Relaxed surfaces of Ga10N24GeMgNa4 (Cmc21)

Miller indices refer to the conventional cell with roughly a = 3.2 Å, b = 115.3 Å, c = 5.2 Å. A slab's termination, or an adsorbate's site, needn't be the most stable one. Unless it was free, the lattice is the bulk crystal's, which may come from another functional.

A (010) slab (20 Ga, 2 Ge, 2 Mg, 48 N and 8 Na atoms), relaxed in r2SCAN with the first 67 atoms held:
80
Lattice="3.214 0 0 0 5.2035 0 0 0 70.9036" pbc="T T F"
N 1.607 2.991 11.893
N 0 0.545 13.481
Na 1.607 2.212 14.216
N 0 4.811 14.183
N 0 3.882 14.899
N 1.607 1.28 16.529
N 1.607 2.21 17.245
Na 0 4.814 17.212
N 1.607 3.146 17.947
N 0 0.389 19.535
N 0 1.325 20.238
Na 1.607 3.938 20.263
N 0 2.261 20.941
N 1.607 4.69 22.595
Na 0 2.985 23.24
N 1.607 0.421 23.305
N 1.607 1.351 24.018
N 0 3.872 25.49
N 0 4.816 26.164
Na 1.607 2.333 26.631
N 0 0.548 26.883
Mg 0 0.051 28.981
N 0 3.198 28.987
Ge 1.607 2.623 29.83
N 1.607 0.79 29.909
N 1.607 3.301 31.645
Ga 1.607 0.087 31.674
N 0 0.695 32.617
Ga 0 2.65 32.581
Ga 0 0.054 34.44
N 0 3.296 34.419
N 1.607 0.693 35.347
Ga 1.607 2.651 35.334
Ga 1.607 0.051 37.181
N 1.607 3.294 37.174
N 0 0.693 38.085
Ga 0 2.652 38.083
Ga 0 0.051 39.923
N 0 3.294 39.923
N 1.607 0.692 40.827
Ga 1.607 2.652 40.829
Ga 1.607 0.05 42.666
N 1.607 3.294 42.669
N 0 0.692 43.571
Ga 0 2.652 43.574
Ga 0 0.05 45.41
N 0 3.294 45.413
N 1.607 0.692 46.315
Ga 1.607 2.652 46.318
Ga 1.607 0.05 48.155
N 1.607 3.294 48.157
N 0 0.692 49.061
Ga 0 2.652 49.061
Ga 0 0.05 50.901
N 0 3.294 50.898
N 1.607 0.693 51.81
Ga 1.607 2.653 51.803
N 1.607 3.295 53.637
Ga 1.607 0.049 53.65
Ga 0 2.656 54.544
N 0 0.694 54.565
Ga 0 0.049 56.403
N 0 3.296 56.367
N 1.607 0.699 57.339
Ga 1.607 2.689 57.31
N 1.607 3.392 59.075
Ge 1.607 0.021 59.154
N 0 4.031 7.512
N 0 3.048 8.136
Na 1.607 0.388 8.21
N 0 2.045 8.756
N 1.607 4.877 10.506
Na 0 1.348 11.155
N 1.607 3.934 11.2
N 0 0.594 60.003
Mg 0 2.663 60.035
N 0 3.143 62.153
Na 1.607 4.968 62.19
N 0 2.154 62.816
N 0 1.177 63.434

A (010) slab (20 Ga, 2 Ge, 2 Mg, 48 N and 8 Na atoms), relaxed in r2SCAN:
80
Lattice="3.214 0 0 0 5.2035 0 0 0 70.7455" pbc="T T F"
N 0 1.221 7.486
N 0 2.204 8.111
Na 1.607 4.86 8.179
N 0 3.206 8.732
N 1.607 0.37 10.474
Na 0 3.912 11.141
N 1.607 1.315 11.163
N 1.607 2.262 11.851
N 0 4.69 13.491
Na 1.607 2.988 14.145
N 0 0.421 14.201
N 0 1.35 14.915
N 1.607 3.868 16.39
N 1.607 4.813 17.063
Na 0 2.329 17.529
N 1.607 0.545 17.78
Mg 1.607 0.051 19.877
N 1.607 3.199 19.885
Ge 0 2.623 20.727
N 0 0.791 20.804
N 0 3.302 22.54
Ga 0 0.088 22.568
N 1.607 0.696 23.511
Ga 1.607 2.651 23.475
Ga 1.607 0.055 25.332
N 1.607 3.297 25.312
N 0 0.694 26.237
Ga 0 2.652 26.225
Ga 0 0.052 28.07
N 0 3.296 28.064
N 1.607 0.694 28.973
Ga 1.607 2.653 28.971
Ga 1.607 0.052 30.809
N 1.607 3.296 30.81
N 0 0.694 31.712
Ga 0 2.653 31.714
Ga 0 0.051 33.549
N 0 3.296 33.552
N 1.607 0.694 34.452
Ga 1.607 2.653 34.456
Ga 1.607 0.051 36.29
N 1.607 3.296 36.294
N 0 0.694 37.193
Ga 0 2.653 37.197
Ga 0 0.051 39.031
N 0 3.296 39.034
N 1.607 0.694 39.936
Ga 1.607 2.653 39.936
Ga 1.607 0.051 41.774
N 1.607 3.296 41.773
N 0 0.694 42.681
Ga 0 2.654 42.675
Ga 0 0.05 44.521
N 0 3.296 44.508
N 1.607 0.695 45.434
Ga 1.607 2.657 45.413
N 1.607 3.297 47.235
Ga 1.607 0.049 47.27
N 0 0.7 48.205
Ga 0 2.69 48.177
N 0 3.392 49.942
Ge 0 0.022 50.019
N 1.607 0.597 50.86
Mg 1.607 2.653 50.868
N 1.607 3.147 52.966
Na 0 4.931 53.217
N 1.607 2.211 53.683
N 1.607 1.266 54.356
N 0 3.952 55.831
N 0 3.022 56.544
Na 1.607 0.386 56.601
N 0 2.088 57.255
N 1.607 4.864 58.894
Na 0 1.31 59.605
N 1.607 3.917 59.583
N 1.607 2.972 60.271
N 0 0.604 62.014
Na 1.607 2.258 62.566
N 0 4.806 62.634
N 0 3.822 63.26
